Relaxed structures: BaGe3O4

Biaxial strain was applied to BaGe3O4 in the (10-10) plane. Positive strain is tensile. Indices refer to the conventional cell of the ordered crystal (P-62c). The atoms and the rest of the lattice relaxed, so that the only stress is the imposed one.

BaGe3O4 (P-62c), relaxed in PBEsol (GPAW):
{"group": "P-62c", "cell": {"a": 7.333, "c": 5.71}, "sites": [["Ba", "2c", "1/3", "2/3", 0.25], ["Ge", "6h", 0.1604, 0.3488, 0.75], ["O", "2d", "1/3", "2/3", 0.75], ["O", "6g", 0, 0.3703, 0]]}

BaGe3O4 (P-62c), +0.8% biaxial strain in the (10-10) plane, relaxed in r2SCAN (VASP):
{"group": "Ama2", "cell": {"a": 5.749, "b": 12.736, "c": 7.476}, "sites": [["Ba", "4b", 0.25, 0.3326, 0.9982], ["Ge", "4b", 0.25, 0.0792, 0.7246], ["Ge", "4b", 0.25, 0.0972, 0.2569], ["Ge", "4b", 0.25, 0.3255, 0.5209], ["O", "4a", 0, 0, 0.6285], ["O", "4b", 0.25, 0.1675, 0.4992], ["O", "8c", 0.0003, 0.1852, 0.1859]]}

BaGe3O4 (P-62c), +0.8% biaxial strain in the (10-10) plane, relaxed in PBEsol (GPAW):
{"group": "Ama2", "cell": {"a": 5.756, "b": 12.582, "c": 7.393}, "sites": [["Ba", "4b", 0.25, 0.3325, 0.9982], ["Ge", "4b", 0.25, 0.0807, 0.7288], ["Ge", "4b", 0.25, 0.0942, 0.2569], ["Ge", "4b", 0.25, 0.3278, 0.517], ["O", "4a", 0, 0, 0.6287], ["O", "4b", 0.25, 0.1677, 0.499], ["O", "8c", 0.0003, 0.1849, 0.1857]]}

BaGe3O4 (P-62c), +1.6% biaxial strain in the (10-10) plane, relaxed in r2SCAN (VASP):
{"group": "Ama2", "cell": {"a": 5.795, "b": 12.619, "c": 7.536}, "sites": [["Ba", "4b", 0.25, 0.3317, 0.9964], ["Ge", "4b", 0.25, 0.0797, 0.722], ["Ge", "4b", 0.25, 0.0972, 0.259], ["Ge", "4b", 0.25, 0.3276, 0.5238], ["O", "4a", 0, 0, 0.6274], ["O", "4b", 0.25, 0.1686, 0.4983], ["O", "8c", 0.0006, 0.185, 0.1865]]}

BaGe3O4 (P-62c), +1.6% biaxial strain in the (10-10) plane, relaxed in PBEsol (GPAW):
{"group": "Ama2", "cell": {"a": 5.801, "b": 12.467, "c": 7.451}, "sites": [["Ba", "4b", 0.25, 0.3317, 0.9965], ["Ge", "4b", 0.25, 0.0811, 0.7263], ["Ge", "4b", 0.25, 0.0942, 0.259], ["Ge", "4b", 0.25, 0.3299, 0.52], ["O", "4a", 0, 0, 0.6276], ["O", "4b", 0.25, 0.1688, 0.4981], ["O", "8c", 0.0006, 0.1847, 0.1863]]}

BaGe3O4 (P-62c), +2.4% biaxial strain in the (10-10) plane, relaxed in r2SCAN (VASP):
{"group": "Ama2", "cell": {"a": 5.84, "b": 12.523, "c": 7.595}, "sites": [["Ba", "4b", 0.25, 0.331, 0.9948], ["Ge", "4b", 0.25, 0.0801, 0.7196], ["Ge", "4b", 0.25, 0.0976, 0.2607], ["Ge", "4b", 0.25, 0.3291, 0.5265], ["O", "4a", 0, 0, 0.6263], ["O", "4b", 0.25, 0.1695, 0.4977], ["O", "8c", 0.001, 0.1851, 0.1872]]}

BaGe3O4 (P-62c), +2.4% biaxial strain in the (10-10) plane, relaxed in PBEsol (GPAW):
{"group": "Ama2", "cell": {"a": 5.847, "b": 12.356, "c": 7.51}, "sites": [["Ba", "4b", 0.25, 0.3308, 0.9947], ["Ge", "4b", 0.25, 0.0816, 0.7238], ["Ge", "4b", 0.25, 0.0943, 0.261], ["Ge", "4b", 0.25, 0.332, 0.523], ["O", "4a", 0, 0, 0.6266], ["O", "4b", 0.25, 0.1699, 0.4973], ["O", "8c", 0.001, 0.1845, 0.1868]]}

BaGe3O4 (P-62c), +2.4% biaxial strain in the (10-10) plane, other dimensions held, relaxed in r2SCAN (VASP):
{"group": "Ama2", "cell": {"a": 5.84, "b": 12.847, "c": 7.595}, "sites": [["Ba", "4b", 0.25, 0.3321, 0.9974], ["Ge", "4b", 0.25, 0.078, 0.7175], ["Ge", "4b", 0.25, 0.1008, 0.2586], ["Ge", "4b", 0.25, 0.3244, 0.5273], ["O", "4a", 0, 0, 0.6229], ["O", "4b", 0.25, 0.168, 0.4989], ["O", "8c", 0.0005, 0.1875, 0.1887]]}

BaGe3O4 (P-62c), +2.4% biaxial strain in the (10-10) plane, other dimensions held, relaxed in PBEsol (GPAW):
{"group": "Ama2", "cell": {"a": 5.847, "b": 12.703, "c": 7.51}, "sites": [["Ba", "4b", 0.25, 0.3322, 0.9976], ["Ge", "4b", 0.25, 0.0794, 0.7223], ["Ge", "4b", 0.25, 0.0978, 0.2581], ["Ge", "4b", 0.25, 0.3262, 0.523], ["O", "4a", 0, 0, 0.624], ["O", "4b", 0.25, 0.168, 0.4988], ["O", "8c", 0.0004, 0.1871, 0.1881]]}
